Relaxed structures from a DFT study of MeNH2 adsorbed on bare Ge(100), with buckled dimers (p(2×2))

They can include metastable forms and reference structures, such as a clean host or a free molecule. Learned potentials proposed many of the starting structures, and made any amorphous part.

A slab (CGe56H21N), relaxed in r2SCAN+rVV10 with the first 32 atoms held:
79
Lattice="11.3135 0 0 0 11.3135 0 0 0 27" pbc="T T F"
H 3.683 0.842 5.007
H 9.322 0.855 5
H 4.815 1.974 5.007
H 10.459 1.992 5
H 0.855 3.665 5
H 6.498 3.683 5.007
H 1.992 4.802 5
H 7.63 4.815 5.007
H 3.665 6.511 5
H 9.34 6.498 5.007
H 4.802 7.649 5
H 10.472 7.63 5.007
H 0.842 9.34 5.007
H 6.511 9.322 5
H 1.974 10.472 5.007
H 7.649 10.459 5
Ge 2.828 0 5.938
Ge 8.485 0 5.938
Ge 0 2.828 5.938
Ge 5.657 2.828 5.938
Ge 2.828 5.657 5.938
Ge 8.485 5.657 5.938
Ge 0 8.485 5.938
Ge 5.657 8.485 5.938
Ge 1.414 1.414 7.353
Ge 7.071 1.414 7.353
Ge 4.243 4.243 7.353
Ge 9.899 4.243 7.353
Ge 1.414 7.071 7.353
Ge 7.071 7.071 7.353
Ge 4.243 9.899 7.353
Ge 9.899 9.899 7.353
Ge 11.304 0.009 8.762
Ge 8.528 2.785 8.76
Ge 2.785 2.872 8.76
Ge 0.014 5.649 8.756
Ge 5.648 5.665 8.762
Ge 2.871 8.442 8.763
Ge 8.441 8.528 8.761
Ge 5.664 11.299 8.756
Ge 4.224 1.43 10.074
Ge 7.093 4.22 10.082
Ge 9.882 7.088 10.074
Ge 1.434 9.879 10.087
Ge 9.92 1.393 10.264
Ge 1.396 4.269 10.262
Ge 4.261 7.051 10.266
Ge 7.044 9.917 10.262
Ge 2.822 0.009 11.469
Ge 5.638 2.829 11.451
Ge 8.483 5.674 11.452
Ge 11.303 8.49 11.469
Ge 8.467 0.008 11.717
Ge 11.304 2.846 11.717
Ge 2.83 5.658 11.729
Ge 5.654 8.482 11.729
Ge 7.094 1.584 13.049
Ge 4.244 4.086 13.027
Ge 9.727 4.217 13.05
Ge 7.227 7.068 13.027
Ge 1.56 1.468 13.059
Ge 1.433 7.228 13.063
Ge 9.845 9.752 13.058
Ge 4.083 9.878 13.063
Ge 4.959 0.709 13.834
Ge 10.602 6.353 13.834
Ge 0.663 10.65 13.833
Ge 6.302 5.01 14.022
Ge 3.282 2.405 14.647
Ge 8.906 8.031 14.647
Ge 8.052 3.259 14.671
Ge 2.342 8.969 14.651
H 3.809 6.292 15.451
H 5.079 7.523 15.469
N 5.72 5.583 15.945
C 4.691 6.645 15.983
H 5.389 4.74 16.408
H 6.566 5.879 16.428
H 4.421 6.907 17.006

A slab (CGe56H21N), relaxed in r2SCAN+rVV10 with the first 32 atoms held:
79
Lattice="11.3135 0 0 0 11.3135 0 0 0 27" pbc="T T F"
H 3.683 0.842 5.007
H 9.322 0.855 5
H 4.815 1.974 5.007
H 10.459 1.992 5
H 0.855 3.665 5
H 6.498 3.683 5.007
H 1.992 4.802 5
H 7.63 4.815 5.007
H 3.665 6.511 5
H 9.34 6.498 5.007
H 4.802 7.649 5
H 10.472 7.63 5.007
H 0.842 9.34 5.007
H 6.511 9.322 5
H 1.974 10.472 5.007
H 7.649 10.459 5
Ge 2.828 0 5.938
Ge 8.485 0 5.938
Ge 0 2.828 5.938
Ge 5.657 2.828 5.938
Ge 2.828 5.657 5.938
Ge 8.485 5.657 5.938
Ge 0 8.485 5.938
Ge 5.657 8.485 5.938
Ge 1.414 1.414 7.353
Ge 7.071 1.414 7.353
Ge 4.243 4.243 7.353
Ge 9.899 4.243 7.353
Ge 1.414 7.071 7.353
Ge 7.071 7.071 7.353
Ge 4.243 9.899 7.353
Ge 9.899 9.899 7.353
Ge 11.304 0.009 8.761
Ge 8.528 2.785 8.76
Ge 2.785 2.872 8.76
Ge 0.014 5.649 8.756
Ge 5.648 5.665 8.762
Ge 2.871 8.442 8.762
Ge 8.441 8.528 8.761
Ge 5.664 11.299 8.756
Ge 4.225 1.43 10.073
Ge 7.093 4.22 10.082
Ge 9.883 7.089 10.074
Ge 1.434 9.879 10.086
Ge 9.92 1.393 10.264
Ge 1.396 4.269 10.262
Ge 4.262 7.051 10.265
Ge 7.044 9.917 10.262
Ge 2.823 0.01 11.468
Ge 5.639 2.829 11.45
Ge 8.483 5.675 11.451
Ge 11.303 8.491 11.469
Ge 8.467 0.008 11.716
Ge 11.305 2.846 11.716
Ge 2.83 5.658 11.728
Ge 5.654 8.483 11.728
Ge 7.094 1.584 13.048
Ge 4.244 4.085 13.026
Ge 9.728 4.218 13.048
Ge 7.226 7.068 13.027
Ge 1.56 1.468 13.057
Ge 1.434 7.229 13.062
Ge 9.844 9.752 13.058
Ge 4.083 9.879 13.062
Ge 4.959 0.71 13.833
Ge 10.603 6.353 13.833
Ge 0.662 10.65 13.832
Ge 6.302 5.01 14.021
Ge 3.281 2.406 14.646
Ge 8.906 8.031 14.647
Ge 8.052 3.26 14.667
Ge 2.342 8.971 14.651
H 3.797 6.256 15.461
H 5.047 7.508 15.461
N 5.723 5.582 15.945
C 4.677 6.627 15.983
H 5.408 4.735 16.414
H 6.567 5.894 16.42
H 4.411 6.892 17.007

A slab (CGe56H21N), relaxed in r2SCAN+rVV10 with the first 32 atoms held:
79
Lattice="11.3135 0 0 0 11.3135 0 0 0 27" pbc="T T F"
H 3.683 0.842 5.007
H 9.322 0.855 5
H 4.815 1.974 5.007
H 10.459 1.992 5
H 0.855 3.665 5
H 6.498 3.683 5.007
H 1.992 4.802 5
H 7.63 4.815 5.007
H 3.665 6.511 5
H 9.34 6.498 5.007
H 4.802 7.649 5
H 10.472 7.63 5.007
H 0.842 9.34 5.007
H 6.511 9.322 5
H 1.974 10.472 5.007
H 7.649 10.459 5
Ge 2.828 0 5.938
Ge 8.485 0 5.938
Ge 0 2.828 5.938
Ge 5.657 2.828 5.938
Ge 2.828 5.657 5.938
Ge 8.485 5.657 5.938
Ge 0 8.485 5.938
Ge 5.657 8.485 5.938
Ge 1.414 1.414 7.353
Ge 7.071 1.414 7.353
Ge 4.243 4.243 7.353
Ge 9.899 4.243 7.353
Ge 1.414 7.071 7.353
Ge 7.071 7.071 7.353
Ge 4.243 9.899 7.353
Ge 9.899 9.899 7.353
Ge 11.303 0.012 8.761
Ge 8.53 2.788 8.76
Ge 2.782 2.871 8.761
Ge 0.008 5.649 8.759
Ge 5.649 5.666 8.761
Ge 2.873 8.445 8.759
Ge 8.443 8.528 8.764
Ge 5.667 11.296 8.756
Ge 4.224 1.425 10.069
Ge 7.097 4.224 10.082
Ge 9.875 7.085 10.085
Ge 1.435 9.881 10.08
Ge 9.92 1.398 10.266
Ge 1.384 4.262 10.264
Ge 4.263 7.055 10.261
Ge 7.052 9.923 10.268
Ge 5.646 2.822 11.434
Ge 2.819 0.011 11.469
Ge 8.469 5.679 11.474
Ge 11.312 8.489 11.46
Ge 8.476 0.019 11.727
Ge 11.292 2.845 11.737
Ge 2.823 5.658 11.708
Ge 5.657 8.489 11.725
Ge 4.246 4.087 12.98
Ge 7.217 7.089 13.05
Ge 1.564 1.464 13.072
Ge 7.09 1.598 13.057
Ge 9.707 4.219 13.078
Ge 1.434 7.22 13.051
Ge 9.879 9.763 13.05
Ge 4.087 9.88 13.057
Ge 4.955 0.713 13.828
Ge 10.6 6.357 13.831
Ge 0.703 10.629 13.865
Ge 6.252 5.044 14.036
Ge 3.294 2.426 14.628
Ge 8.929 8.058 14.637
Ge 8.012 3.28 14.708
Ge 2.392 8.917 14.656
H 4.757 6.398 15.633
N 5.383 5.624 15.853
H 4.788 4.844 16.134
H 6.938 6.828 16.592
C 6.319 6 16.935
H 6.961 5.146 17.145
H 5.779 6.291 17.836

A slab (CGe56H21N), relaxed in r2SCAN+rVV10 with the first 32 atoms held:
79
Lattice="11.3135 0 0 0 11.3135 0 0 0 27" pbc="T T F"
H 3.683 0.842 5.007
H 9.322 0.855 5
H 4.815 1.974 5.007
H 10.459 1.992 5
H 0.855 3.665 5
H 6.498 3.683 5.007
H 1.992 4.802 5
H 7.63 4.815 5.007
H 3.665 6.511 5
H 9.34 6.498 5.007
H 4.802 7.649 5
H 10.472 7.63 5.007
H 0.842 9.34 5.007
H 6.511 9.322 5
H 1.974 10.472 5.007
H 7.649 10.459 5
Ge 2.828 0 5.938
Ge 8.485 0 5.938
Ge 0 2.828 5.938
Ge 5.657 2.828 5.938
Ge 2.828 5.657 5.938
Ge 8.485 5.657 5.938
Ge 0 8.485 5.938
Ge 5.657 8.485 5.938
Ge 1.414 1.414 7.353
Ge 7.071 1.414 7.353
Ge 4.243 4.243 7.353
Ge 9.899 4.243 7.353
Ge 1.414 7.071 7.353
Ge 7.071 7.071 7.353
Ge 4.243 9.899 7.353
Ge 9.899 9.899 7.353
Ge 11.303 0.011 8.761
Ge 8.53 2.788 8.76
Ge 2.783 2.871 8.761
Ge 0.008 5.649 8.759
Ge 5.649 5.666 8.761
Ge 2.873 8.444 8.759
Ge 8.443 8.527 8.764
Ge 5.667 11.296 8.756
Ge 4.222 1.424 10.069
Ge 7.096 4.223 10.081
Ge 9.875 7.083 10.084
Ge 1.435 9.879 10.079
Ge 9.92 1.397 10.265
Ge 1.385 4.262 10.263
Ge 4.264 7.054 10.261
Ge 7.052 9.922 10.267
Ge 5.645 2.82 11.434
Ge 2.818 0.008 11.469
Ge 8.469 5.678 11.474
Ge 11.312 8.486 11.458
Ge 8.477 0.017 11.725
Ge 11.293 2.844 11.735
Ge 2.825 5.657 11.708
Ge 5.659 8.487 11.725
Ge 4.248 4.087 12.98
Ge 1.436 7.219 13.049
Ge 9.881 9.762 13.048
Ge 1.565 1.465 13.071
Ge 7.091 1.595 13.055
Ge 9.709 4.218 13.075
Ge 7.22 7.088 13.052
Ge 4.088 9.878 13.055
Ge 4.956 0.71 13.827
Ge 10.603 6.356 13.83
Ge 0.704 10.63 13.863
Ge 6.255 5.042 14.037
Ge 3.296 2.424 14.627
Ge 8.933 8.057 14.637
Ge 8.013 3.277 14.702
Ge 2.392 8.917 14.654
H 4.745 6.371 15.649
N 5.392 5.613 15.861
H 4.819 4.82 16.15
H 6.913 6.865 16.585
C 6.33 6.013 16.932
H 7.007 5.183 17.125
H 5.795 6.278 17.844
